Relaxed point defects in BaBiIO5 (Cmc21)

Each is one defect in a periodic cell, named by the atoms that it adds and removes. Nearby atoms may have rearranged, and its site needn't be the most stable one. Unless it was free, the lattice is the bulk crystal's, which may come from another functional.

Ba in place of one O atom (Ba9Bi8I8O39, charge -2), loosely relaxed in r2SCAN:
64
Lattice="3.1162 -8.5899 5.6961 3.1162 -8.5899 -5.6961 12.4648 0 0" pbc="T T T"
Ba 6.168 -10.153 -4.462
Bi 9.325 -7.483 -4.458
Ba 12.388 -10.179 -4.411
Bi 2.961 -7.659 -4.439
O 7.941 -8.587 -3.081
O 14.172 -8.762 -2.985
O 4.375 -8.707 -3.048
O 10.643 -8.564 -3.022
Ba 6.146 -7.223 -1.869
I 3.053 -4.467 -1.91
I 9.347 -4.492 -1.91
Bi 9.27 -9.591 -1.665
I 6.293 -13.241 -1.593
I 12.52 -13.166 -1.619
Bi 15.563 -9.696 -1.584
Ba 12.456 -7.206 -1.598
O 6.535 -11.432 -1.379
O 12.417 -11.37 -1.323
O 3.11 -2.779 -1.262
O 9.332 -2.809 -1.26
O 7.953 -5.252 -0.993
O 4.407 -5.265 -0.931
O 10.669 -5.233 -0.902
O 14.164 -5.175 -0.913
O 17.143 -13.462 -0.486
O 11.29 -13.769 -0.396
O 7.305 -13.817 -0.155
O 14.119 -13.454 -0.211
O 10.688 -8.703 -0.189
O 14.241 -8.677 -0.151
O 4.464 -8.574 -0.173
O 7.971 -8.479 -0.211
I 12.451 -4.204 0.882
I 6.144 -2.696 0.872
I 9.322 -12.661 1.022
I 15.579 -12.695 1.133
Bi 9.474 -7.447 1.091
Bi 3.051 -7.55 1.202
Ba 6.388 -5.757 1.242
Ba 12.47 -10.067 1.321
Ba 6.207 -10.027 1.293
O 12.44 -5.939 1.404
O 9.34 -14.382 1.581
O 15.695 -14.398 1.769
O 1.386 -3.576 1.842
O 11.116 -3.528 1.905
O 10.704 -12 2
O 8.015 -11.925 2.044
O 14.236 -12.051 2.292
O 4.546 -12.042 2.285
O 10.701 -8.375 2.615
O 7.89 -8.096 2.597
O 4.448 -8.472 2.686
O 14.209 -8.492 2.697
O 8.178 -4.641 2.667
O 4.736 -5.072 2.994
Bi 15.54 -9.583 4.025
Bi 9.224 -9.301 3.992
Ba 12.454 -6.914 4.192
Ba 6.078 -6.981 4.485
O 10.624 -8.365 5.432
O 14.132 -8.656 5.519
O 7.92 -8.4 5.533
O 4.358 -8.645 5.573

Ba in place of one O atom (Ba9Bi8I8O39, charge +3, atomic moments summing to 0.8 μB), loosely relaxed in r2SCAN:
64
Lattice="3.1162 -8.5899 5.6961 3.1162 -8.5899 -5.6961 12.4648 0 0" pbc="T T T"
Ba 6.282 -10.132 -4.308
Ba 12.433 -9.914 -4.267
Bi 3.149 -7.665 -4.307
Bi 9.29 -7.499 -4.308
O 16.787 -12.016 -3.414
O 4.479 -8.681 -2.874
O 8.036 -8.585 -2.873
O 14.266 -8.6 -2.848
O 10.729 -8.343 -2.824
Ba 9.161 -12.539 -2.353
O 11.783 -11.586 -2.054
I 5.83 -13.336 -2.034
I 12.542 -13.244 -1.959
I 9.634 -4.454 -1.953
O 6.581 -11.68 -1.921
I 3.134 -4.437 -1.65
Bi 15.6 -9.705 -1.503
Ba 6.191 -7.258 -1.451
Bi 9.451 -9.328 -1.405
Ba 12.609 -7.077 -1.372
O 9.29 -2.78 -1.359
O 7.309 -14.165 -1.327
O 3.278 -2.681 -1.271
O 11.103 -13.983 -1.087
O 8.261 -5.345 -1.07
O 10.95 -4.947 -0.816
O 4.522 -5.136 -0.686
O 17.195 -13.416 -0.616
O 13.75 -13.177 -0.632
O 1.799 -4.958 -0.531
O 11.105 -17.161 -0.005
O 13.767 -17.096 0.021
O 17.284 -17.144 0.001
O 4.497 -8.792 -0.036
O 14.261 -8.749 0.014
O 8.012 -8.552 0.01
I 6.771 -3.925 -0.016
O 1.25 -0.253 0.023
O 10.721 -8.381 0.05
O 5.75 -2.786 1.048
I 12.392 -4.105 1.15
I 9.417 -12.922 1.171
I 15.574 -12.582 1.25
O 6.766 -5.323 1.187
Bi 3.155 -7.722 1.348
Ba 6.279 -10.137 1.442
Bi 9.274 -7.457 1.409
O 9.411 -14.663 1.619
Ba 12.395 -9.869 1.559
O 15.372 -14.324 1.66
O 12.42 -5.829 1.659
O 10.83 -12.22 2.049
O 8.045 -12.243 2.125
O 10.922 -3.525 2.068
O 4.54 -12.137 2.258
O 14.273 -11.808 2.284
O 4.394 -8.8 2.793
O 7.953 -8.558 2.8
O 10.628 -8.354 2.898
O 14.187 -8.42 2.9
Bi 15.417 -9.654 4.226
Bi 9.322 -9.468 4.242
Ba 6.106 -7.484 4.345
Ba 12.404 -7.039 4.41

Ba in place of one Bi atom (Ba9Bi7I8O40, charge -1), loosely relaxed in r2SCAN:
64
Lattice="3.1162 -8.5899 5.6961 3.1162 -8.5899 -5.6961 12.4648 0 0" pbc="T T T"
Ba 3.119 -7.084 -4.492
Bi 9.348 -7.592 -4.416
Ba 6.133 -9.962 -4.32
Ba 12.565 -9.949 -4.328
O 8.014 -8.546 -2.939
O 10.683 -8.544 -2.939
O 4.554 -8.523 -2.837
O 14.15 -8.514 -2.834
I 6.248 -13.035 -1.821
I 12.446 -13.031 -1.767
I 9.335 -4.431 -1.773
I 3.129 -4.407 -1.741
Bi 9.35 -9.607 -1.582
Bi 15.579 -9.515 -1.613
Ba 6.225 -7.151 -1.441
Ba 12.469 -7.153 -1.442
O 6.258 -11.327 -1.26
O 3.132 -2.658 -1.323
O 9.324 -2.684 -1.341
O 12.442 -11.311 -1.236
O 7.598 -13.737 -0.815
O 11.069 -13.699 -0.782
O 13.821 -13.711 -0.79
O 17.354 -13.735 -0.827
O 7.962 -5.054 -0.761
O 10.712 -5.055 -0.767
O 14.202 -5.033 -0.757
O 4.513 -5.029 -0.745
O 8.015 -8.654 -0.093
O 10.687 -8.667 -0.088
O 4.447 -8.562 -0.06
O 14.235 -8.576 -0.057
I 9.328 -12.765 1.032
I 15.593 -12.801 1.007
I 12.447 -4.159 1.084
I 6.252 -4.113 1.105
Ba 6.171 -10.033 1.343
Bi 3.103 -7.56 1.312
Bi 9.354 -7.648 1.3
Ba 12.521 -10.062 1.359
O 9.269 -14.504 1.519
O 15.644 -14.546 1.473
O 12.426 -5.904 1.538
O 6.277 -5.853 1.579
O 4.535 -12.19 1.983
O 14.223 -12.193 2.029
O 7.925 -12.136 2.003
O 10.692 -12.138 2.051
O 1.369 -3.543 2.088
O 4.862 -3.486 2.099
O 7.622 -3.452 2.098
O 11.069 -3.526 2.084
O 4.444 -8.557 2.716
O 8.019 -8.641 2.745
O 10.683 -8.648 2.746
O 14.241 -8.568 2.716
Bi 9.348 -9.647 4.16
Bi 15.58 -9.591 4.184
Ba 6.233 -7.212 4.158
Ba 12.462 -7.204 4.155
O 4.554 -8.667 5.481
O 14.146 -8.656 5.475
O 8.017 -8.635 5.6
O 10.677 -8.635 5.598

Bi in place of one O atom (Ba8Bi9I8O39, charge +1), loosely relaxed in r2SCAN:
64
Lattice="3.1162 -8.5899 5.6961 3.1162 -8.5899 -5.6961 12.4648 0 0" pbc="T T T"
Bi 3.123 -7.555 -4.464
Ba 12.5 -10.057 -4.435
Bi 9.391 -7.707 -4.417
Ba 6.21 -10.139 -4.236
O 8.14 -11.813 -3.377
O 10.635 -8.768 -3.02
O 14.217 -8.545 -3.034
O 7.98 -8.557 -2.907
O 4.428 -8.51 -2.895
I 6.414 -13.041 -1.765
I 12.532 -13 -1.781
I 9.292 -4.371 -1.809
Ba 6.293 -7.074 -1.661
Ba 12.21 -7.12 -1.714
I 3.144 -4.495 -1.734
Bi 15.457 -9.434 -1.554
Bi 9.238 -9.672 -1.54
O 9.304 -2.613 -1.398
O 12.563 -11.27 -1.281
O 3.052 -2.755 -1.283
O 6.367 -11.338 -1.136
O 5.055 -13.789 -0.818
O 7.806 -13.763 -0.829
O 11.15 -13.652 -0.785
O 13.903 -13.645 -0.759
O 14.193 -5.225 -0.825
O 7.914 -4.971 -0.784
O 10.674 -4.981 -0.794
O 4.495 -5.03 -0.627
O 13.872 -8.575 -0.299
O 7.905 -8.642 -0.08
O 10.591 -8.615 -0.148
O 4.041 -8.009 -0.023
O 5.025 -0.333 0.017
O 1.359 -0.093 -0.026
I 9.382 -12.78 1.009
I 15.608 -12.773 1.029
I 12.438 -4.128 1.017
Bi 14.662 -7.115 1.058
I 6.35 -3.803 1.125
Ba 12.417 -10.091 1.301
Bi 9.304 -7.621 1.294
Ba 6.334 -10.178 1.446
O 9.486 -14.528 1.471
O 15.592 -14.532 1.451
O 12.29 -5.883 1.479
Bi 5.091 -6.909 1.554
O 7.972 -12.264 2.037
O 10.701 -12.088 2.049
O 14.21 -12.144 2.001
O 1.444 -3.68 1.975
O 4.496 -12.173 2.091
O 11.182 -3.39 2.086
O 7.844 -3.474 2.194
O 10.75 -8.557 2.687
O 14.28 -8.474 2.662
O 8.075 -8.652 2.826
O 4.802 -8.572 2.899
Bi 15.655 -9.501 4.048
Bi 9.519 -9.697 4.102
Ba 12.465 -7.096 4.207
Ba 6.484 -7.323 4.597
O 10.77 -8.603 5.523
O 14.295 -8.578 5.508

Bi in place of one O atom (Ba8Bi9I8O39, charge +3), loosely relaxed in r2SCAN:
64
Lattice="3.1162 -8.5899 5.6961 3.1162 -8.5899 -5.6961 12.4648 0 0" pbc="T T T"
Bi 9.511 -7.755 -4.481
Ba 12.625 -10.235 -4.45
Bi 3.128 -7.646 -4.361
Ba 6.271 -10.33 -4.242
O 10.652 -11.776 -3.409
O 14.358 -8.868 -3.068
O 8.132 -8.698 -3.057
O 10.812 -8.713 -3.071
O 4.523 -8.512 -2.746
I 9.492 -4.404 -1.883
I 12.358 -12.971 -1.762
Ba 12.446 -7.121 -1.762
I 3.253 -4.494 -1.774
Ba 6.446 -7.11 -1.725
I 6.253 -13.151 -1.625
Bi 9.485 -9.697 -1.64
Bi 15.637 -9.579 -1.521
O 6.109 -11.357 -1.36
O 9.48 -2.678 -1.354
O 12.557 -11.227 -1.331
O 3.132 -2.788 -1.209
O 8.123 -5.071 -0.887
O 10.863 -5.081 -0.887
Ba 9.416 -15.706 -0.756
O 13.689 -13.719 -0.781
O 14.374 -5.283 -0.816
O 4.674 -5.112 -0.818
O 17.266 -13.773 -0.729
O 10.956 -13.456 -0.706
O 7.521 -13.531 -0.378
O 14.207 -8.491 -0.302
O 8.012 -8.749 -0.153
O 10.685 -8.488 -0.24
O 7.702 -0.284 -0.184
O 1.331 -0.221 0.127
O 4.497 -8.323 0.427
I 15.548 -12.746 0.994
I 12.524 -4.321 0.974
I 6.325 -3.804 1.007
Bi 9.258 -7.52 1.072
I 9.406 -12.575 1.181
Ba 6.278 -10.305 1.2
Ba 12.415 -9.993 1.23
Bi 14.937 -7.167 1.151
O 12.602 -6.13 1.279
O 15.399 -14.488 1.463
O 9.415 -14.324 1.648
Bi 5.53 -6.897 1.672
O 4.501 -12.218 2.002
O 14.227 -11.967 1.975
O 11.099 -3.88 1.994
O 10.82 -11.975 2.138
O 4.798 -3.95 2.082
O 1.397 -3.787 2.081
O 8.105 -11.946 2.289
O 7.136 -7.984 2.438
O 14.063 -8.427 2.606
O 10.249 -8.582 2.661
O 4.168 -7.441 3.227
Bi 15.599 -9.257 4.022
Bi 9.472 -9.855 4.202
Ba 12.319 -7.098 4.17
O 8.128 -8.83 5.504
O 14.261 -8.489 5.464

Bi in place of one O atom (Ba8Bi9I8O39, charge +5), loosely relaxed in r2SCAN:
64
Lattice="3.1162 -8.5899 5.6961 3.1162 -8.5899 -5.6961 12.4648 0 0" pbc="T T T"
Ba 6.137 -10.16 -4.284
Bi 9.522 -8.099 -4.276
Bi 3.037 -7.694 -4.328
O 10.378 -9.85 -3.099
O 14.078 -8.702 -2.969
O 4.281 -8.799 -2.914
O 7.892 -8.539 -2.772
Bi 9.995 -11.849 -2.454
I 2.921 -4.353 -2.028
O 12.369 -11.602 -1.907
I 9.19 -4.466 -1.942
I 12.919 -13.345 -1.822
I 6.299 -13.023 -1.832
Ba 5.904 -7.184 -1.664
O 6.258 -11.249 -1.493
Bi 15.376 -9.704 -1.496
Ba 12.333 -7.252 -1.536
O 9.231 -2.73 -1.488
O 3.104 -2.738 -1.301
O 7.912 -13.419 -1.063
Bi 8.691 -9.454 -1.084
O 7.572 -4.961 -1.126
O 11.4 -13.873 -0.979
O 14.187 -5.172 -0.974
O 10.361 -5.18 -0.769
O 5.121 -13.689 -0.628
O 14.136 -13.376 -0.465
O 5.025 -5.034 -0.303
O 10.349 -8.492 -0.169
O 14.052 -8.598 -0.13
O 4.262 -8.696 -0.044
O 5.018 -0.214 0.025
O 1.343 -0.068 0.007
O 7.625 -8.126 0.11
I 6.238 -3.791 0.16
I 12.509 -4.362 0.988
I 9.262 -12.687 1.112
Ba 9.573 -1.725 1.132
I 15.706 -12.821 1.157
Bi 2.959 -7.559 1.268
Bi 9.298 -7.266 1.35
O 12.451 -6.132 1.308
Ba 12.401 -9.951 1.407
O 7.591 -4.294 1.39
Ba 6.107 -9.782 1.513
O 15.69 -14.55 1.576
O 9.232 -14.428 1.561
O 5.223 -3.323 1.672
O 1.506 -3.85 1.916
O 7.872 -12 2.065
O 10.653 -12.023 2.072
O 14.423 -12.134 2.202
O 11.236 -3.76 2.158
O 4.812 -12.284 2.314
O 14.225 -8.628 2.728
O 10.721 -8.271 2.7
O 4.425 -8.296 2.848
O 8.026 -8.289 2.819
Bi 9.44 -9.468 3.975
Bi 15.661 -9.549 4.126
Ba 12.612 -7.158 4.243
Ba 6.267 -7.196 4.514
O 10.852 -8.777 5.527
O 14.272 -8.661 5.564

Bi in place of one O atom (Ba8Bi9I8O39, charge -1), loosely relaxed in r2SCAN:
64
Lattice="3.1162 -8.5899 5.6961 3.1162 -8.5899 -5.6961 12.4648 0 0" pbc="T T T"
Ba 6.219 -10.043 -4.424
Ba 12.465 -9.967 -4.371
Bi 3.103 -7.596 -4.403
Bi 9.349 -7.523 -4.42
O 12.919 -5.689 -3.755
O 4.388 -8.678 -3.014
O 7.946 -8.529 -3.006
O 14.184 -8.57 -2.947
O 10.661 -8.514 -2.895
Bi 10.439 -12.436 -2.592
I 2.815 -4.347 -1.992
I 6.214 -13.006 -1.835
I 9.267 -4.453 -1.782
Bi 15.499 -9.665 -1.574
Ba 6.101 -7.157 -1.62
Bi 9.244 -9.449 -1.517
I 12.978 -13.246 -1.41
O 6.327 -11.255 -1.402
Ba 12.455 -7.121 -1.439
O 3.177 -2.687 -1.361
O 4.106 -5.341 -1.179
O 9.266 -2.728 -1.244
O 7.595 -13.688 -0.869
O 13.925 -4.837 -0.879
O 17.312 -13.563 -0.778
O 13.24 -11.531 -0.821
O 7.839 -5.09 -0.844
O 10.57 -5.157 -0.731
O 11.568 -13.842 -0.348
O 4.423 -8.694 -0.147
O 14.225 -8.61 -0.112
O 7.974 -8.353 -0.098
O 14.224 -13.934 0.028
O 10.677 -8.617 -0.014
I 5.918 -4.368 0.701
I 9.366 -12.744 1.02
O 5.746 -6.178 1.013
I 12.368 -4.108 1.047
I 15.548 -12.687 1.228
Bi 3.185 -7.56 1.215
Ba 6.266 -9.955 1.292
Bi 9.391 -7.483 1.328
Ba 12.515 -10.031 1.411
O 9.344 -14.476 1.523
O 12.43 -5.848 1.536
O 4.498 -3.724 1.717
O 7.907 -12.092 1.867
O 1.276 -3.436 2.024
O 10.636 -12.022 2.102
O 10.99 -3.512 2.078
O 4.354 -11.7 2.213
O 14.147 -12.162 2.288
O 4.535 -8.483 2.721
O 8.073 -8.537 2.731
O 14.325 -8.55 2.729
O 10.75 -8.488 2.797
Bi 9.411 -9.561 4.134
Bi 15.684 -9.577 4.079
Ba 6.291 -7.122 4.201
Ba 12.569 -7.133 4.208
O 8.05 -8.592 5.567
O 10.722 -8.566 5.611
O 14.273 -8.65 5.594
O 4.489 -8.535 5.551

Bi in place of one O atom (Ba8Bi9I8O39, charge +2, atomic moments summing to 0.8 μB), loosely relaxed in r2SCAN:
64
Lattice="3.1162 -8.5899 5.6961 3.1162 -8.5899 -5.6961 12.4648 0 0" pbc="T T T"
Bi 3.112 -7.568 -4.472
Ba 12.505 -10.087 -4.438
Bi 9.398 -7.729 -4.42
Ba 6.225 -10.178 -4.261
O 8.119 -11.929 -3.419
O 10.615 -8.814 -3.017
O 14.202 -8.553 -3.033
O 7.964 -8.584 -2.928
O 4.418 -8.539 -2.9
Ba 6.309 -7.052 -1.762
I 9.32 -4.358 -1.807
I 6.383 -13.066 -1.722
I 12.535 -12.975 -1.75
Ba 12.166 -7.108 -1.742
I 3.151 -4.534 -1.724
Bi 15.453 -9.417 -1.564
Bi 9.202 -9.666 -1.531
O 9.327 -2.6 -1.401
O 12.587 -11.239 -1.266
O 3.039 -2.794 -1.285
O 6.354 -11.349 -1.149
O 5.017 -13.781 -0.766
O 7.769 -13.777 -0.778
O 11.142 -13.612 -0.76
O 14.205 -5.267 -0.807
O 7.924 -4.958 -0.804
O 10.685 -4.97 -0.764
O 13.896 -13.626 -0.723
O 4.499 -5.063 -0.605
O 13.875 -8.448 -0.282
O 10.547 -8.602 -0.156
O 7.839 -8.582 -0.064
O 4.112 -8.038 -0.004
O 5.013 -0.33 0.009
O 1.347 -0.112 -0.036
I 9.402 -12.758 1.017
I 12.484 -4.164 0.993
I 15.616 -12.762 1.054
Bi 14.669 -7.095 1.076
I 6.389 -3.801 1.101
Ba 12.401 -10.065 1.304
Bi 9.289 -7.58 1.286
O 12.416 -5.955 1.403
O 9.5 -14.513 1.453
O 15.565 -14.523 1.459
Ba 6.339 -10.223 1.463
Bi 5.187 -6.935 1.468
O 10.734 -12.087 2.049
O 14.242 -12.096 2.036
O 1.478 -3.723 1.971
O 8.004 -12.258 2.072
O 4.525 -12.211 2.123
O 11.21 -3.487 2.077
O 7.843 -3.467 2.217
O 10.714 -8.53 2.679
O 14.238 -8.439 2.657
O 8.028 -8.585 2.815
O 4.788 -8.457 2.87
Bi 15.635 -9.471 4.033
Bi 9.48 -9.678 4.083
Ba 12.423 -7.088 4.226
Ba 6.475 -7.29 4.637
O 10.762 -8.637 5.519
O 14.286 -8.581 5.493

Bi in place of one O atom (Ba8Bi9I8O39, charge +4, atomic moments summing to 0.8 μB), loosely relaxed in r2SCAN:
64
Lattice="3.1162 -8.5899 5.6961 3.1162 -8.5899 -5.6961 12.4648 0 0" pbc="T T T"
O 4.484 -8.648 -5.613
Bi 9.522 -7.783 -4.485
Ba 12.691 -10.21 -4.446
Bi 3.109 -7.558 -4.362
Ba 6.182 -10.231 -4.265
O 10.771 -8.821 -3.09
O 8.098 -8.653 -3.058
O 14.303 -8.732 -3.034
O 4.466 -8.484 -2.779
Ba 6.401 -7.117 -1.787
I 9.373 -4.432 -1.796
I 6.345 -13.128 -1.684
I 12.47 -12.95 -1.71
Bi 9.384 -9.728 -1.652
Ba 12.348 -7.151 -1.75
I 3.203 -4.509 -1.722
Bi 15.569 -9.52 -1.514
O 6.173 -11.34 -1.418
O 12.662 -11.198 -1.323
O 9.374 -2.694 -1.324
O 3.102 -2.806 -1.163
Ba 9.503 -15.652 -0.82
O 17.395 -13.781 -0.766
O 14.293 -5.294 -0.808
O 10.724 -5.109 -0.782
O 7.973 -5.044 -0.765
O 13.768 -13.708 -0.701
O 11.034 -13.386 -0.682
O 4.591 -5.14 -0.703
O 7.663 -13.485 -0.482
O 14.127 -8.463 -0.268
O 7.936 -8.758 -0.192
O 10.615 -8.576 -0.235
O 5.039 -0.281 -0.181
O 7.735 -0.298 -0.194
O 4.464 -8.392 0.392
I 6.354 -3.865 0.865
I 12.535 -4.327 0.984
I 15.545 -12.786 1.073
Bi 9.203 -7.577 1.067
I 9.419 -12.566 1.198
Ba 6.26 -10.407 1.151
Bi 14.847 -7.114 1.155
Ba 12.414 -10.018 1.269
O 12.585 -6.139 1.328
O 15.492 -14.555 1.45
O 9.454 -14.325 1.613
Bi 5.526 -6.997 1.574
O 1.489 -3.828 1.992
O 4.968 -3.509 2.006
O 7.724 -3.459 1.997
O 4.475 -12.24 2.106
O 14.177 -12.115 2.065
O 11.198 -3.811 2.083
O 10.795 -11.978 2.222
O 8.078 -12.002 2.294
O 7.104 -8.057 2.388
O 14.075 -8.406 2.629
O 10.201 -8.639 2.655
O 4.197 -7.334 3.177
Bi 15.662 -9.183 4.021
Bi 9.512 -9.885 4.218
Ba 12.365 -7.086 4.216
O 14.297 -8.499 5.48

Bi in place of one Ba atom (Ba7Bi9I8O40, charge +1), loosely relaxed in r2SCAN:
64
Lattice="3.1162 -8.5899 5.6961 3.1162 -8.5899 -5.6961 12.4648 0 0" pbc="T T T"
Ba 12.472 -10.161 -4.386
Ba 6.229 -10.023 -4.35
Bi 3.041 -7.622 -4.429
Bi 9.432 -7.627 -4.442
O 10.708 -8.691 -2.977
O 14.233 -8.7 -2.974
O 4.436 -8.541 -2.945
O 8.034 -8.528 -2.949
I 3.1 -4.367 -1.789
I 9.371 -4.433 -1.827
I 6.202 -12.993 -1.738
I 12.496 -13.032 -1.688
Bi 9.303 -9.656 -1.624
Bi 15.633 -9.666 -1.613
Ba 6.226 -7.083 -1.569
Ba 12.478 -7.186 -1.532
O 6.177 -11.251 -1.264
O 9.383 -2.696 -1.333
O 12.534 -11.299 -1.169
O 3.1 -2.678 -1.158
O 10.752 -5.103 -0.854
O 14.179 -5.093 -0.86
O 17.294 -13.683 -0.763
O 7.586 -13.636 -0.753
O 4.462 -5.094 -0.819
O 8.006 -5.088 -0.816
O 11.109 -13.672 -0.707
O 13.866 -13.737 -0.726
O 10.511 -8.597 -0.133
O 14.423 -8.589 -0.134
O 4.682 -8.751 -0.038
O 7.781 -8.761 -0.044
I 15.621 -12.682 1.102
I 9.302 -12.63 1.103
I 6.217 -4.18 1.078
I 12.485 -4.217 1.074
Bi 9.172 -7.607 1.25
Bi 6.225 -9.763 1.301
Bi 3.291 -7.608 1.26
Ba 12.473 -9.966 1.355
O 6.171 -5.926 1.547
O 9.279 -14.355 1.632
O 12.543 -5.955 1.564
O 15.644 -14.405 1.663
O 14.209 -12.016 2.046
O 1.38 -3.499 2.043
O 10.706 -11.973 2.062
O 4.505 -11.947 2.07
O 7.948 -11.911 2.077
O 7.588 -3.572 2.101
O 11.104 -3.603 2.084
O 4.845 -3.493 2.051
O 4.686 -8.707 2.644
O 7.773 -8.695 2.635
O 10.499 -8.502 2.742
O 14.432 -8.521 2.747
Bi 9.267 -9.64 4.115
Bi 15.663 -9.65 4.127
Ba 12.476 -7.18 4.192
Ba 6.223 -7.073 4.228
O 8.017 -8.561 5.547
O 10.69 -8.728 5.562
O 14.245 -8.716 5.566
O 4.448 -8.563 5.554

Bi in place of one I atom (Ba8Bi9I7O40, charge -2), loosely relaxed in r2SCAN:
64
Lattice="3.1162 -8.5899 5.6961 3.1162 -8.5899 -5.6961 12.4648 0 0" pbc="T T T"
Bi 3.1 -7.586 -4.452
Bi 9.359 -7.571 -4.456
Ba 12.421 -10.096 -4.349
Ba 6.272 -10.047 -4.311
O 7.717 -12.149 -3.167
O 10.965 -12.152 -3.143
O 10.685 -8.569 -2.988
O 14.23 -8.589 -2.993
O 4.457 -8.531 -2.953
O 8.019 -8.516 -2.948
I 3.102 -4.416 -1.87
I 9.359 -4.395 -1.9
I 6.281 -12.992 -1.801
I 12.417 -12.985 -1.798
Bi 9.345 -9.603 -1.592
Bi 15.585 -9.583 -1.583
Ba 12.457 -7.144 -1.554
Ba 6.241 -7.081 -1.413
O 3.056 -2.681 -1.362
O 9.417 -2.655 -1.401
O 6.107 -11.286 -1.2
O 12.596 -11.279 -1.195
O 10.721 -5.091 -0.913
O 14.196 -5.106 -0.89
O 4.471 -5.035 -0.857
O 7.98 -4.987 -0.881
O 7.608 -13.683 -0.735
O 11.097 -13.679 -0.723
O 13.839 -13.67 -0.723
O 17.325 -13.672 -0.724
O 4.461 -8.616 -0.115
O 8.001 -8.642 -0.114
O 10.672 -8.592 -0.129
O 14.27 -8.553 -0.136
I 15.575 -12.784 0.943
I 12.469 -4.146 0.943
I 9.356 -12.74 1
Ba 6.209 -10.066 1.326
Ba 12.496 -10.015 1.309
Bi 3.171 -7.556 1.28
Bi 9.306 -7.594 1.281
Bi 6.231 -4.169 1.254
O 15.562 -14.509 1.5
O 12.469 -5.873 1.478
O 9.384 -14.457 1.558
O 6.22 -6.175 1.59
O 1.368 -3.456 1.912
O 11.097 -3.472 1.912
O 4.467 -12.128 1.997
O 7.981 -12.087 2.005
O 14.21 -12.108 1.977
O 10.718 -12.032 1.987
O 4.441 -8.618 2.734
O 8.029 -8.641 2.734
O 10.694 -8.558 2.725
O 14.25 -8.533 2.722
Bi 9.391 -9.629 4.113
Bi 15.545 -9.609 4.109
Ba 6.238 -7.13 4.115
Ba 12.463 -7.068 4.188
O 4.432 -8.642 5.576
O 8.037 -8.641 5.571
O 10.709 -8.615 5.571
O 14.213 -8.619 5.57

I in place of one O atom (Ba8Bi8I9O39, charge +1), loosely relaxed in r2SCAN:
64
Lattice="3.1162 -8.5899 5.6961 3.1162 -8.5899 -5.6961 12.4648 0 0" pbc="T T T"
Ba 6.189 -10.064 -4.43
Bi 3.145 -7.584 -4.363
Ba 12.52 -9.951 -4.329
Bi 9.346 -7.627 -4.321
I 10.372 -12.383 -3.134
O 8.03 -8.762 -2.98
O 4.394 -8.726 -3.008
O 14.21 -8.511 -2.889
O 10.717 -8.576 -2.823
I 2.853 -4.291 -2.108
I 6.196 -12.986 -1.77
Ba 6.212 -7.32 -1.682
I 9.204 -4.428 -1.744
Bi 15.49 -9.652 -1.542
O 3.219 -2.656 -1.467
O 6.317 -11.227 -1.388
Bi 9.369 -9.526 -1.408
Ba 12.463 -7.108 -1.384
I 12.826 -13.159 -1.33
O 9.225 -2.703 -1.207
O 4.376 -5.209 -1.135
O 7.659 -13.623 -0.906
O 12.835 -11.422 -0.873
O 7.723 -5.076 -0.909
O 14.073 -4.854 -0.94
O 10.479 -5.151 -0.671
O 17.369 -13.563 -0.627
O 11.49 -13.831 -0.305
O 14.25 -13.748 -0.312
O 4.423 -8.692 -0.147
O 8.071 -8.365 -0.105
O 14.216 -8.635 -0.049
O 11.218 -0.071 -0.047
O 10.75 -8.576 0.055
I 5.498 -4.496 0.332
O 5.75 -6.174 0.909
I 9.348 -12.741 1.054
I 12.332 -4.141 1.148
I 15.675 -12.676 1.212
Ba 6.339 -9.865 1.296
Bi 3.169 -7.589 1.255
Bi 9.449 -7.432 1.349
O 4.149 -3.962 1.395
Ba 12.499 -10.004 1.508
O 9.314 -14.472 1.562
O 12.42 -5.891 1.587
O 15.935 -14.347 1.805
O 7.868 -12.088 1.876
O 10.6 -12.009 2.149
O 13.696 -3.458 2.118
O 14.287 -12.12 2.221
O 10.957 -3.57 2.19
O 4.575 -11.861 2.282
O 4.561 -8.493 2.728
O 8.089 -8.455 2.754
O 14.352 -8.549 2.796
O 10.762 -8.416 2.861
Bi 15.73 -9.551 4.136
Bi 9.409 -9.511 4.156
Ba 6.311 -7.067 4.221
Ba 12.62 -7.165 4.265
O 8.034 -8.582 5.603
O 4.537 -8.487 5.563
O 10.725 -8.568 5.675

I in place of one O atom (Ba8Bi8I9O39, charge +3), loosely relaxed in r2SCAN:
64
Lattice="3.1162 -8.5899 5.6961 3.1162 -8.5899 -5.6961 12.4648 0 0" pbc="T T T"
Ba 6.157 -10.087 -4.461
Bi 9.311 -7.558 -4.485
Ba 12.506 -9.954 -4.384
Bi 3.134 -7.586 -4.41
O 8.043 -8.697 -3.054
O 4.384 -8.707 -3.03
I 10.249 -12.181 -2.869
O 14.201 -8.508 -2.917
O 10.708 -8.413 -2.896
I 2.873 -4.268 -2.076
I 6.189 -12.982 -1.739
Ba 6.177 -7.278 -1.692
I 9.201 -4.465 -1.693
Bi 15.485 -9.622 -1.575
Bi 9.401 -9.363 -1.549
O 3.232 -2.627 -1.45
O 6.348 -11.221 -1.363
Ba 12.509 -7.047 -1.377
I 12.85 -13.168 -1.303
O 9.235 -2.73 -1.188
O 4.455 -5.17 -1.071
O 7.641 -13.644 -0.878
O 14.111 -4.84 -0.895
O 12.892 -11.446 -0.808
O 7.726 -5.093 -0.83
O 17.365 -13.551 -0.587
O 10.469 -5.19 -0.609
O 11.535 -13.894 -0.275
O 14.268 -13.787 -0.299
O 4.417 -8.679 -0.178
O 8.094 -8.428 -0.17
O 14.215 -8.655 -0.063
O 10.743 -8.661 -0.008
I 5.513 -4.496 0.402
O 5.815 -6.154 1.021
I 9.351 -12.763 1.087
I 15.69 -12.715 1.244
I 12.305 -4.121 1.181
Ba 6.318 -9.93 1.255
Bi 3.161 -7.62 1.255
Bi 9.463 -7.485 1.329
O 4.137 -3.977 1.436
Ba 12.525 -10.089 1.528
O 9.303 -14.5 1.576
O 12.379 -5.875 1.62
O 15.967 -14.39 1.815
O 7.877 -12.092 1.903
O 10.606 -12.048 2.19
O 10.919 -3.541 2.205
O 13.656 -3.432 2.165
O 14.309 -12.18 2.273
O 4.6 -11.898 2.326
O 4.549 -8.535 2.692
O 8.086 -8.469 2.682
O 14.351 -8.577 2.774
O 10.757 -8.437 2.801
Bi 15.723 -9.572 4.121
Bi 9.388 -9.533 4.099
Ba 6.271 -7.049 4.146
Ba 12.638 -7.14 4.21
O 8.008 -8.572 5.523
O 4.524 -8.484 5.531
O 14.326 -8.666 5.619
O 10.696 -8.545 5.603
